Relaxed structures: R-3m Y2C(0001) on R-3m MgAl2Se4(0001)

13 cells of Y2C(0001) on 12 of MgAl2Se4(0001), with [7-5-20] along [10-10]; the film is strained by +3.1% and +3.1% in the plane and −2.0% along its normal. The learned potential PET-MAD placed the film on the substrate, for up to three pairs of terminations. DFT then relaxed up to 6 Å on each side of the interface, with the rest of the substrate held and the rest of the film rigid, and the same atoms of each slab alone.

The interface (48 Al, 26 C, 24 Mg, 96 Se and 52 Y atoms), relaxed in r2SCAN+rVV10:
246
Lattice="0 13.4205 0 -11.6225 -6.7102 0 0 0 48" pbc="T T F"
Se -11.619 -2.251 7.237
Se -7.745 -2.251 7.237
Se -9.682 1.104 7.237
Se -5.808 1.104 7.237
Se -1.934 1.104 7.237
Se -11.619 4.459 7.237
Se -7.745 4.459 7.237
Se -3.871 4.459 7.237
Se -9.682 7.814 7.237
Se -5.808 7.814 7.237
Se -1.934 7.814 7.237
Se -3.871 11.169 7.237
Al -11.62 -4.488 8.296
Al -9.683 -1.133 8.296
Al -5.809 -1.133 8.296
Al -11.62 2.222 8.296
Al -7.746 2.222 8.296
Al -3.872 2.222 8.296
Al -9.683 5.577 8.296
Al -5.809 5.577 8.296
Al -1.934 5.577 8.296
Al -7.746 8.932 8.296
Al -3.872 8.932 8.296
Al -1.934 12.288 8.296
Se -7.747 -4.474 10.58
Se -9.685 -1.119 10.58
Se -5.81 -1.119 10.58
Se -1.936 -1.119 10.58
Se -7.747 2.236 10.58
Se -3.873 2.236 10.58
Se 0.001 2.236 10.58
Se -9.685 5.591 10.58
Se -5.81 5.591 10.58
Se -1.936 5.591 10.58
Se -3.873 8.946 10.58
Se 0.001 8.946 10.58
Mg -9.685 -5.592 12.014
Mg -7.748 -2.237 12.014
Mg -3.874 -2.237 12.014
Mg -9.685 1.118 12.014
Mg -5.811 1.118 12.014
Mg -1.937 1.118 12.014
Mg -7.748 4.473 12.014
Mg -3.874 4.473 12.014
Mg 0 4.473 12.014
Mg -5.811 7.829 12.014
Mg -1.937 7.829 12.014
Mg 0 11.184 12.014
Se -9.685 -3.355 13.446
Se -5.811 -3.355 13.446
Se -7.748 0 13.446
Se -3.874 0 13.446
Se 0 0 13.446
Se -9.685 3.355 13.446
Se -5.811 3.355 13.446
Se -1.937 3.355 13.446
Se -7.748 6.71 13.446
Se -3.874 6.71 13.446
Se 0 6.71 13.446
Se -1.937 10.065 13.446
Al -9.685 -3.355 15.731
Al -5.811 -3.355 15.731
Al -7.748 0 15.731
Al -3.874 0 15.731
Al 0 0 15.731
Al -9.685 3.355 15.731
Al -5.811 3.355 15.731
Al -1.937 3.355 15.731
Al -7.748 6.71 15.731
Al -3.874 6.71 15.731
Al 0 6.71 15.731
Al -1.937 10.065 15.731
Se -9.685 -5.592 16.783
Se -7.748 -2.237 16.783
Se -3.874 -2.237 16.783
Se -9.685 1.118 16.783
Se -5.811 1.118 16.783
Se -1.937 1.118 16.783
Se -7.748 4.473 16.783
Se -3.874 4.473 16.783
Se 0 4.474 16.783
Se -5.811 7.829 16.783
Se -1.937 7.829 16.783
Se 0 11.184 16.783
Se -9.685 -3.355 20.101
Se -5.811 -3.355 20.101
Se -7.748 0 20.101
Se -3.874 0 20.101
Se 0 0 20.101
Se -9.685 3.355 20.101
Se -5.811 3.355 20.101
Se -1.937 3.355 20.101
Se -7.748 6.71 20.101
Se -3.874 6.71 20.101
Se 0 6.71 20.101
Se -1.937 10.065 20.101
Al -9.685 -5.592 21.154
Al -7.748 -2.237 21.154
Al -3.874 -2.237 21.154
Al -9.685 1.118 21.154
Al -5.811 1.118 21.154
Al -1.937 1.118 21.154
Al -7.748 4.473 21.154
Al -3.874 4.473 21.154
Al 0 4.473 21.154
Al -5.811 7.829 21.154
Al -1.937 7.829 21.154
Al 0 11.184 21.154
Se -9.685 -5.592 23.438
Se -7.748 -2.237 23.438
Se -3.874 -2.237 23.438
Se -9.685 1.118 23.438
Se -5.811 1.118 23.438
Se -1.937 1.118 23.438
Se -7.748 4.473 23.438
Se -3.874 4.473 23.438
Se 0 4.474 23.438
Se -5.811 7.829 23.438
Se -1.937 7.829 23.438
Se 0 11.184 23.438
Mg -9.685 -3.355 24.871
Mg -5.811 -3.355 24.871
Mg -7.748 0 24.871
Mg -3.874 0 24.871
Mg 0 0 24.871
Mg -9.685 3.355 24.871
Mg -5.811 3.355 24.871
Mg -1.937 3.355 24.871
Mg -7.748 6.71 24.871
Mg -3.874 6.71 24.871
Mg 0 6.71 24.871
Mg -1.937 10.065 24.871
Se -5.743 -1.136 26.202
Se -0.02 2.306 26.201
Se -5.861 5.54 26.203
Se 0 8.946 26.241
Se -9.654 -1.119 26.333
Se -9.702 5.619 26.335
Se -3.891 8.92 26.332
Se -7.749 -4.474 26.445
Se -7.762 2.257 26.361
Se -1.913 5.593 26.361
Se -1.949 12.28 26.363
Se -3.875 2.236 26.659
Al -11.08 -4.632 28.416
Al -6.219 -1.519 28.416
Al -5.949 6.137 28.418
Al -8.723 -1.017 28.466
Al -10.263 6.369 28.47
Al -4.266 8.058 28.465
Al -0.003 8.943 28.509
Al -7.91 2.845 28.563
Al -1.331 5.419 28.563
Al -2.394 11.854 28.563
Al -7.751 8.94 28.72
Al -3.878 2.235 29.055
Se -11.072 0.02 29.411
Se -9.987 3.818 29.411
Se -2.196 9.568 29.41
Se -4.321 -0.488 29.602
Se -1.298 3.211 29.601
Se -6.013 3.976 29.601
Se -9.409 -3.096 29.828
Se -8.12 6.814 29.832
Se -5.724 9.69 29.827
Se -7.891 0.976 30.067
Se -2.96 6.334 30.067
Se -0.785 12.804 30.068
Y -2.423 0.718 32.037
Y -5.911 1.729 32.036
Y -3.292 4.243 32.037
Y -11.331 -3.45 32.134
Y -5.069 -1.894 32.134
Y -8.671 -0.882 32.129
Y -9.49 2.689 32.107
Y -6.851 5.328 32.134
Y -10.406 6.344 32.128
Y -0.671 6.864 32.108
Y -4.175 7.937 32.129
Y -7.751 8.942 32.133
Y -1.466 10.558 32.108
C -2.984 -1.367 33.313
C -6.553 -0.345 33.307
C -10.138 0.661 33.332
C -0.307 1.204 33.304
C -7.438 3.259 33.314
C -11.009 4.307 33.334
C -1.209 4.803 33.313
C -4.774 5.837 33.308
C -2.11 8.438 33.332
C -9.246 -2.94 33.411
C -3.878 2.232 33.362
C -8.336 6.88 33.414
C -5.673 9.467 33.41
Y -9.827 -5.007 34.741
Y -7.166 -2.416 34.74
Y -10.743 -1.379 34.73
Y -4.47 0.179 34.709
Y -8.008 1.188 34.718
Y -1.802 2.738 34.71
Y -5.352 3.767 34.711
Y -8.937 4.796 34.728
Y -2.711 6.329 34.718
Y -6.253 7.402 34.741
Y 0 8.939 34.701
Y -3.567 9.981 34.728
Y -0.904 12.589 34.718
Y -9.221 -2.935 38.015
Y -2.963 -1.387 38.015
Y -6.539 -0.354 38.015
Y -10.115 0.678 38.015
Y -0.28 1.194 38.015
Y -3.857 2.227 38.015
Y -7.433 3.259 38.015
Y -11.009 4.291 38.015
Y -1.175 4.808 38.015
Y -4.751 5.84 38.015
Y -8.327 6.872 38.015
Y -2.069 8.421 38.015
Y -5.645 9.453 38.015
C -9.822 -5 39.389
C -7.14 -2.419 39.389
C -10.717 -1.387 39.389
C -4.458 0.162 39.389
C -8.034 1.194 39.389
C -11.611 2.226 39.389
C -1.776 2.742 39.389
C -5.352 3.775 39.389
C -8.928 4.807 39.389
C -2.67 6.356 39.389
C -6.246 7.388 39.389
C -3.564 9.969 39.389
C -0.882 12.55 39.389
Y -11.311 -3.453 40.626
Y -5.052 -1.905 40.626
Y -8.629 -0.872 40.626
Y -2.37 0.676 40.626
Y -5.946 1.709 40.626
Y -9.523 2.741 40.626
Y -3.264 4.29 40.626
Y -6.84 5.322 40.626
Y -10.417 6.354 40.626
Y -0.582 6.87 40.626
Y -4.158 7.903 40.626
Y -7.734 8.935 40.626
Y -1.476 10.483 40.626

The strained slab of R-3m Y2C(0001) alone (26 C and 52 Y atoms), relaxed in r2SCAN+rVV10:
78
Lattice="0 13.4205 0 -11.6225 -6.7102 0 0 0 21.6" pbc="T T F"
Y -11.331 -3.463 6.594
Y -5.073 -1.915 6.594
Y -8.649 -0.882 6.594
Y -2.391 0.666 6.594
Y -5.967 1.699 6.594
Y -9.543 2.731 6.594
Y -3.285 4.279 6.594
Y -6.861 5.312 6.594
Y -10.437 6.344 6.594
Y -0.603 6.861 6.594
Y -4.179 7.893 6.594
Y -7.755 8.925 6.594
Y -1.497 10.474 6.594
C -9.248 -2.944 7.738
C -2.99 -1.396 7.738
C -6.566 -0.363 7.738
C -10.142 0.669 7.738
C -0.307 1.185 7.738
C -3.884 2.218 7.738
C -7.46 3.25 7.738
C -11.036 4.282 7.738
C -1.202 4.799 7.738
C -4.778 5.831 7.738
C -8.354 6.863 7.738
C -2.096 8.412 7.738
C -5.672 9.444 7.738
Y -9.84 -5.012 9.204
Y -7.158 -2.432 9.204
Y -10.734 -1.399 9.204
Y -4.476 0.149 9.204
Y -8.052 1.182 9.204
Y -1.794 2.73 9.204
Y -5.369 3.763 9.204
Y -8.946 4.795 9.204
Y -2.688 6.343 9.204
Y -6.264 7.376 9.204
Y -0.005 8.924 9.204
Y -3.581 9.957 9.204
Y -0.899 12.537 9.204
Y -9.222 -2.953 12.478
Y -2.963 -1.404 12.478
Y -6.54 -0.372 12.478
Y -10.116 0.661 12.478
Y -0.281 1.177 12.478
Y -3.857 2.209 12.478
Y -7.434 3.241 12.478
Y -11.01 4.274 12.478
Y -1.175 4.79 12.478
Y -4.752 5.822 12.478
Y -8.328 6.855 12.478
Y -2.069 8.403 12.478
Y -5.646 9.435 12.478
C -9.823 -5.018 13.852
C -7.141 -2.437 13.852
C -10.717 -1.405 13.852
C -4.459 0.144 13.852
C -8.035 1.176 13.852
C -11.611 2.208 13.852
C -1.777 2.725 13.852
C -5.353 3.757 13.852
C -8.929 4.789 13.852
C -2.671 6.338 13.852
C -6.247 7.37 13.852
C -3.565 9.951 13.852
C -0.883 12.532 13.852
Y -11.312 -3.471 15.089
Y -5.053 -1.922 15.089
Y -8.629 -0.89 15.089
Y -2.371 0.659 15.089
Y -5.947 1.691 15.089
Y -9.523 2.723 15.089
Y -3.265 4.272 15.089
Y -6.841 5.304 15.089
Y -10.417 6.336 15.089
Y -0.583 6.853 15.089
Y -4.159 7.885 15.089
Y -7.735 8.917 15.089
Y -1.477 10.466 15.089
